Relaxed structures from a DFT study of these cases:
- the reaction Y* + Htfac(g) → Y(tfac)* + H* (on O) (tfac = trifluoroacetylacetonate) at a top Y atom (originally bonded to 5 O) on bare bixbyite Y2O3(111)
- a top Y atom (originally bonded to 5 O) carrying 1 tfac (the surface has 1 H on its O atoms; tfac = trifluoroacetylacetonate) on bare bixbyite Y2O3(111)

They can include metastable forms and reference structures, such as a clean host or a free molecule. Learned potentials proposed many of the starting structures, and made any amorphous part.

A slab (C5F3H5O74Y48), relaxed in r2SCAN+rVV10 with the first 40 atoms held:
135
Lattice="14.9658 0 0 -7.4829 12.9608 0 0 0 27.5" pbc="T T F"
O -0.028 6.558 6
O -1.793 9.699 6
O 1.81 9.658 6
O 3.585 6.307 6.317
O -3.818 6.697 6.316
O 0.222 12.912 6.317
O 9.199 3.11 6.449
O 7.665 6.412 6.45
O 10.955 0.029 6.457
O 5.573 3.434 6.451
O 2.027 3.454 6.459
O 9.457 9.473 6.458
Y -0.003 8.639 6.75
Y 7.278 2.026 6.811
Y 9.565 5.29 6.811
Y 5.596 5.64 6.811
Y -1.866 5.791 6.893
Y 3.394 8.45 6.894
Y -1.538 11.675 6.894
Y 11.103 2.109 7.04
Y 3.754 2.286 7.041
Y 1.62 5.534 7.039
Y 7.582 8.562 7.041
Y -3.504 8.785 7.039
Y 1.873 11.597 7.039
Y 0.318 2.337 7.259
Y -5.621 11.512 7.259
Y 5.294 12.068 7.259
O 1.976 0.774 7.368
O 13.301 1.325 7.368
O 7.161 10.857 7.368
O 5.379 0.816 7.641
O 11.563 4.25 7.64
O 5.496 7.889 7.642
O -0.355 4.382 7.806
O 3.86 10.463 7.805
O -3.515 11.071 7.805
O -1.696 7.598 8.076
O 1.743 7.694 8.076
O -0.058 10.624 8.076
O 7.542 2.294 8.97
O 5.68 5.277 8.973
O 9.21 5.4 8.98
O 11.004 1.896 9.216
O 3.616 2.486 9.207
O 7.823 8.569 9.211
O 2.001 5.142 9.359
O -4.054 8.654 9.361
O -5.805 11.649 9.44
O 2.036 12.137 9.352
O 5.522 12.147 9.431
O 0.278 2.1 9.451
Y 2.137 0.88 9.812
Y 5.581 1.337 9.812
Y 11.009 4.148 9.818
Y 5.855 7.442 9.798
Y 7.175 10.666 9.806
Y 13.118 1.381 9.887
Y 0.001 4.329 10.013
Y 7.482 4.315 10.02
Y -3.734 10.798 10.016
Y 3.733 10.821 10.023
Y 9.099 1.188 10.199
Y 3.942 4.484 10.204
Y 1.832 7.263 10.215
Y 9.388 7.291 10.227
Y -2.142 7.761 10.204
Y 0.305 10.926 10.215
O -0.289 6.54 10.602
O 2.006 9.474 10.629
O -1.7 9.941 10.591
O -2.001 3.488 10.686
O 5.459 9.452 10.666
O -3.455 12.952 10.68
O 7.138 0.067 10.811
O 11.335 6.141 10.826
O 3.969 6.739 10.808
O 5.738 3.245 11.036
O 9.265 3.373 11.06
O 7.408 6.358 11.061
O 1.675 1.051 11.949
O 13.149 0.834 12.037
O 7.503 10.994 11.959
O 0.364 4.274 12.226
O -3.983 10.537 12.231
O 3.743 11.172 12.238
O 9.464 0.75 12.323
O 3.393 4.385 12.375
O 9.582 7.818 12.402
O 0.279 10.732 12.588
O 1.68 7.337 12.669
O -1.994 7.858 12.662
Y -0.307 6.329 12.782
Y -1.859 10.083 12.786
Y 2.22 9.605 12.859
Y 5.612 9.943 12.891
Y 7.396 0.057 13.012
Y -1.618 3.116 12.965
Y 11.214 6.335 12.999
Y 3.841 6.525 12.975
Y -3.977 12.819 12.984
Y 1.867 2.87 13.135
Y 9.018 9.932 13.123
Y 0.036 0.058 13.177
Y 5.383 3.351 13.197
Y 7.682 6.608 13.225
Y 11.338 0.22 13.297
Y 9.343 2.995 13.256
O 7.246 2.217 13.539
O 4.066 8.596 13.527
O 11.393 2.413 13.553
O -2.008 5.192 13.585
O 9.373 5.206 13.62
O 5.757 5.525 13.588
O -1.989 12.141 13.552
O 3.795 1.946 13.725
O 7.256 8.703 13.715
O 0.033 2.07 14.024
O -5.727 11.914 14.017
O 5.688 11.914 14.276
O 2.271 11.306 14.699
F 1.109 9.012 15.122
O 9.616 1.171 15.159
H 5.795 11.74 15.216
C 1.234 11.394 15.412
F -0.774 10.023 15.48
C 0.545 10.056 15.787
C 8.622 0.876 15.859
C 0.615 12.511 15.948
H 8.282 2.926 16.381
H 6.851 1.872 16.536
H -0.282 12.356 16.535
C 7.932 1.936 16.667
F 0.648 9.787 17.087
H 8.15 1.775 17.727

A slab (C5F3H5O74Y48), relaxed in r2SCAN+rVV10 with the first 40 atoms held:
135
Lattice="14.9658 0 0 -7.4829 12.9608 0 0 0 27.5" pbc="T T F"
O -0.028 6.558 6
O -1.793 9.699 6
O 1.81 9.658 6
O 3.585 6.307 6.317
O -3.818 6.697 6.316
O 0.222 12.912 6.317
O 9.199 3.11 6.449
O 7.665 6.412 6.45
O 10.955 0.029 6.457
O 5.573 3.434 6.451
O 2.027 3.454 6.459
O 9.457 9.473 6.458
Y -0.003 8.639 6.75
Y 7.278 2.026 6.811
Y 9.565 5.29 6.811
Y 5.596 5.64 6.811
Y -1.866 5.791 6.893
Y 3.394 8.45 6.894
Y -1.538 11.675 6.894
Y 11.103 2.109 7.04
Y 3.754 2.286 7.041
Y 1.62 5.534 7.039
Y 7.582 8.562 7.041
Y -3.504 8.785 7.039
Y 1.873 11.597 7.039
Y 0.318 2.337 7.259
Y -5.621 11.512 7.259
Y 5.294 12.068 7.259
O 1.976 0.774 7.368
O 13.301 1.325 7.368
O 7.161 10.857 7.368
O 5.379 0.816 7.641
O 11.563 4.25 7.64
O 5.496 7.889 7.642
O -0.355 4.382 7.806
O 3.86 10.463 7.805
O -3.515 11.071 7.805
O -1.696 7.598 8.076
O 1.743 7.694 8.076
O -0.058 10.624 8.076
O 7.542 2.294 8.97
O 5.68 5.276 8.972
O 9.21 5.4 8.98
O 11.004 1.896 9.216
O 3.616 2.486 9.207
O 7.823 8.569 9.212
O 2.001 5.141 9.359
O -4.054 8.653 9.361
O -5.805 11.649 9.44
O 2.036 12.137 9.352
O 5.522 12.147 9.431
O 0.277 2.101 9.45
Y 2.137 0.88 9.811
Y 5.582 1.336 9.812
Y 11.01 4.149 9.818
Y 5.855 7.442 9.798
Y 7.175 10.666 9.807
Y 13.118 1.381 9.887
Y 0.001 4.33 10.013
Y 7.481 4.315 10.02
Y -3.734 10.798 10.016
Y 3.733 10.821 10.024
Y 9.099 1.188 10.198
Y 3.942 4.483 10.205
Y 1.832 7.263 10.216
Y 9.388 7.291 10.227
Y -2.142 7.761 10.204
Y 0.306 10.926 10.215
O -0.289 6.541 10.602
O 2.006 9.474 10.629
O -1.7 9.942 10.591
O -2.001 3.488 10.686
O 5.459 9.452 10.666
O -3.455 12.952 10.679
O 7.139 0.068 10.812
O 11.335 6.142 10.826
O 3.97 6.739 10.808
O 5.738 3.244 11.037
O 9.265 3.373 11.059
O 7.407 6.357 11.061
O 1.675 1.051 11.948
O 13.148 0.834 12.037
O 7.502 10.994 11.959
O 0.363 4.275 12.227
O -3.983 10.537 12.232
O 3.742 11.171 12.24
O 9.466 0.751 12.319
O 3.393 4.385 12.375
O 9.581 7.818 12.402
O 0.279 10.732 12.587
O 1.681 7.336 12.668
O -1.993 7.859 12.662
Y -0.307 6.329 12.782
Y -1.858 10.084 12.786
Y 2.22 9.602 12.861
Y 5.612 9.943 12.892
Y 7.399 0.057 13.014
Y -1.618 3.116 12.965
Y 11.214 6.336 12.999
Y 3.842 6.524 12.975
Y -3.976 12.819 12.983
Y 1.867 2.87 13.135
Y 9.018 9.932 13.122
Y 0.036 0.058 13.177
Y 5.384 3.35 13.198
Y 7.682 6.607 13.225
Y 11.34 0.221 13.296
Y 9.344 2.994 13.254
O 7.248 2.218 13.538
O 4.066 8.595 13.527
O -1.988 12.143 13.55
O 11.394 2.414 13.555
O -2.008 5.192 13.585
O 9.373 5.205 13.619
O 5.759 5.524 13.588
O 3.794 1.946 13.724
O 7.256 8.703 13.716
O 0.032 2.07 14.024
O -5.727 11.914 14.017
O 5.687 11.915 14.276
O 2.26 11.284 14.704
O 9.617 1.147 15.148
F 1.086 8.996 15.12
H 5.794 11.744 15.216
C 1.223 11.376 15.416
F -0.795 10.018 15.46
C 0.522 10.042 15.782
C 8.629 0.858 15.861
C 0.615 12.497 15.958
H 8.188 2.912 16.274
H -0.28 12.348 16.548
H 6.893 1.779 16.744
C 7.971 1.927 16.683
F 0.608 9.77 17.083
H 8.377 1.877 17.699

A slab (C5F3H5O74Y48), relaxed in r2SCAN+rVV10 with the first 40 atoms held:
135
Lattice="14.9658 0 0 -7.4829 12.9608 0 0 0 27.5" pbc="T T F"
O -0.028 6.558 6
O -1.793 9.699 6
O 1.81 9.658 6
O 3.585 6.307 6.317
O -3.818 6.697 6.316
O 0.222 12.912 6.317
O 9.199 3.11 6.449
O 7.665 6.412 6.45
O 10.955 0.029 6.457
O 5.573 3.434 6.451
O 2.027 3.454 6.459
O 9.457 9.473 6.458
Y -0.003 8.639 6.75
Y 7.278 2.026 6.811
Y 9.565 5.29 6.811
Y 5.596 5.64 6.811
Y -1.866 5.791 6.893
Y 3.394 8.45 6.894
Y -1.538 11.675 6.894
Y 11.103 2.109 7.04
Y 3.754 2.286 7.041
Y 1.62 5.534 7.039
Y 7.582 8.562 7.041
Y -3.504 8.785 7.039
Y 1.873 11.597 7.039
Y 0.318 2.337 7.259
Y -5.621 11.512 7.259
Y 5.294 12.068 7.259
O 1.976 0.774 7.368
O 13.301 1.325 7.368
O 7.161 10.857 7.368
O 5.379 0.816 7.641
O 11.563 4.25 7.64
O 5.496 7.889 7.642
O -0.355 4.382 7.806
O 3.86 10.463 7.805
O -3.515 11.071 7.805
O -1.696 7.598 8.076
O 1.743 7.694 8.076
O -0.058 10.624 8.076
O 7.537 2.297 8.969
O 5.678 5.278 8.973
O 9.21 5.401 8.979
O 11.006 1.898 9.213
O 3.616 2.485 9.208
O 7.824 8.569 9.21
O 2.036 12.135 9.347
O 1.995 5.142 9.361
O -4.053 8.655 9.362
O -5.804 11.649 9.441
O 5.522 12.147 9.432
O 0.277 2.1 9.452
Y 2.139 0.881 9.816
Y 5.583 1.338 9.816
Y 11.009 4.15 9.818
Y 5.854 7.441 9.798
Y 7.175 10.666 9.806
Y 13.117 1.38 9.888
Y -0.003 4.327 10.017
Y 7.482 4.316 10.023
Y -3.735 10.8 10.015
Y 3.733 10.814 10.021
Y 9.101 1.192 10.185
Y 3.938 4.486 10.203
Y 1.828 7.266 10.218
Y 9.387 7.291 10.225
Y -2.142 7.761 10.202
Y 0.312 10.93 10.214
O -0.292 6.538 10.606
O 2.003 9.473 10.636
O -1.696 9.944 10.584
O -2.007 3.485 10.695
O 5.462 9.449 10.663
O -3.45 12.952 10.686
O 7.142 0.071 10.827
O 11.336 6.144 10.825
O 3.965 6.742 10.81
O 5.732 3.25 11.03
O 9.269 3.375 11.058
O 7.408 6.359 11.061
O 13.146 0.838 12.04
O 1.681 1.049 11.952
O 7.506 10.993 11.958
O 0.356 4.269 12.231
O -3.973 10.542 12.233
O 3.75 11.162 12.224
O 9.485 0.756 12.286
O 3.386 4.387 12.373
O 9.583 7.82 12.4
O 0.288 10.741 12.585
O 1.669 7.344 12.682
O -1.991 7.864 12.669
Y -0.311 6.323 12.786
Y -1.85 10.088 12.768
Y 2.213 9.612 12.876
Y 5.612 9.937 12.889
Y 7.438 0.056 13.022
Y -1.631 3.105 12.978
Y 11.21 6.336 12.998
Y 3.835 6.529 12.978
Y -3.958 12.819 12.996
Y 1.864 2.869 13.137
Y 9.022 9.932 13.12
Y 0.041 0.055 13.176
Y 5.378 3.356 13.192
Y 7.681 6.606 13.225
Y 11.338 0.201 13.285
Y 9.339 2.983 13.26
O 7.237 2.224 13.51
O 4.063 8.597 13.532
O 11.389 2.388 13.62
O -2.018 5.187 13.585
O 9.373 5.201 13.615
O 5.754 5.53 13.584
O -1.959 12.134 13.583
O 3.795 1.948 13.725
O 7.261 8.703 13.715
O 0.03 2.066 14.025
O -5.718 11.915 14.015
O 5.696 11.908 14.27
O 2.418 11.345 14.67
O 9.447 1.082 15.021
F 1.154 9.074 15.241
H 5.798 11.731 15.209
C 1.757 11.314 15.753
C 8.835 0.756 16.068
H 7.328 2.207 16.214
C 1.526 9.894 16.286
C 1.241 12.362 16.489
C 8.143 1.833 16.844
F 2.646 9.373 16.79
H 8.833 2.663 17.004
F 0.565 9.788 17.204
H 0.69 12.14 17.39
H 7.743 1.488 17.795

A slab (C5F3H5O74Y48), relaxed in r2SCAN+rVV10 with the first 40 atoms held:
135
Lattice="14.9658 0 0 -7.4829 12.9608 0 0 0 27.5" pbc="T T F"
O -0.028 6.558 6
O -1.793 9.699 6
O 1.81 9.658 6
O 3.585 6.307 6.317
O -3.818 6.697 6.316
O 0.222 12.912 6.317
O 9.199 3.11 6.449
O 7.665 6.412 6.45
O 10.955 0.029 6.457
O 5.573 3.434 6.451
O 2.027 3.454 6.459
O 9.457 9.473 6.458
Y -0.003 8.639 6.75
Y 7.278 2.026 6.811
Y 9.565 5.29 6.811
Y 5.596 5.64 6.811
Y -1.866 5.791 6.893
Y 3.394 8.45 6.894
Y -1.538 11.675 6.894
Y 11.103 2.109 7.04
Y 3.754 2.286 7.041
Y 1.62 5.534 7.039
Y 7.582 8.562 7.041
Y -3.504 8.785 7.039
Y 1.873 11.597 7.039
Y 0.318 2.337 7.259
Y -5.621 11.512 7.259
Y 5.294 12.068 7.259
O 1.976 0.774 7.368
O 13.301 1.325 7.368
O 7.161 10.857 7.368
O 5.379 0.816 7.641
O 11.563 4.25 7.64
O 5.496 7.889 7.642
O -0.355 4.382 7.806
O 3.86 10.463 7.805
O -3.515 11.071 7.805
O -1.696 7.598 8.076
O 1.743 7.694 8.076
O -0.058 10.624 8.076
O 7.557 2.287 8.977
O 5.683 5.275 8.973
O 9.209 5.399 8.979
O 11.002 1.909 9.213
O 3.62 2.482 9.21
O 7.824 8.566 9.212
O 2.001 5.138 9.353
O -4.053 8.649 9.36
O -5.802 11.647 9.437
O 2.04 12.135 9.358
O 5.517 12.155 9.442
O 0.271 2.105 9.451
Y 2.131 0.875 9.826
Y 5.587 1.329 9.815
Y 11.007 4.163 9.803
Y 5.853 7.454 9.807
Y 7.173 10.663 9.825
Y 13.107 1.388 9.882
Y 0.006 4.332 9.998
Y 7.476 4.316 10.013
Y -3.741 10.796 10.017
Y 3.736 10.794 10.021
Y 9.121 1.181 10.218
Y 3.943 4.48 10.203
Y 1.832 7.257 10.216
Y 9.383 7.293 10.229
Y -2.143 7.762 10.202
Y 0.308 10.92 10.214
O -0.292 6.534 10.606
O 1.99 9.456 10.624
O -1.7 9.937 10.593
O -2.005 3.512 10.676
O 5.457 9.458 10.667
O -3.448 12.945 10.676
O 7.167 0.072 10.83
O 11.334 6.143 10.824
O 3.966 6.734 10.809
O 5.74 3.242 11.034
O 9.277 3.382 11.08
O 7.409 6.35 11.063
O 1.669 1.035 11.952
O 7.535 10.979 11.955
O 13.058 0.966 12.053
O 0.353 4.257 12.225
O -3.98 10.526 12.234
O 3.671 11.148 12.216
O 9.523 0.829 12.367
O 3.388 4.374 12.372
O 9.586 7.798 12.407
O 0.274 10.731 12.583
O 1.668 7.316 12.669
O -1.993 7.847 12.674
Y -0.315 6.324 12.782
Y -1.863 10.084 12.787
Y -1.527 3.118 12.915
Y 2.207 9.582 12.864
Y 7.423 0.031 13.019
Y 11.207 6.332 12.993
Y 3.846 6.53 12.979
Y 5.624 9.984 12.979
Y -3.993 12.809 12.982
Y 1.872 2.836 13.134
Y 9.019 9.922 13.139
Y 9.261 2.964 13.245
Y 5.359 3.35 13.19
Y 7.682 6.598 13.229
Y 11.439 0.041 13.339
Y 7.447 12.948 13.282
O 7.239 2.225 13.521
O 4.043 8.592 13.538
O -1.977 12.152 13.534
O -2.026 5.154 13.579
O 9.383 5.165 13.631
O 5.756 5.513 13.587
O 3.794 1.934 13.735
O 7.27 8.673 13.716
O 11.465 2.43 13.92
O 0.028 2.077 14.03
O -5.716 11.902 14.03
O 5.678 11.901 14.073
O 2.213 11.36 14.679
H 11.454 2.643 14.859
F 1.12 9.041 15.143
O 9.52 1.251 15.234
C 1.198 11.428 15.424
F -0.787 10.023 15.458
C 0.528 10.079 15.793
C 8.521 0.914 15.909
C 0.568 12.529 15.986
H 7.991 2.944 16.328
H -0.322 12.342 16.572
H 6.699 1.764 16.678
C 7.774 1.946 16.704
F 0.606 9.817 17.095
H 8.098 1.886 17.748
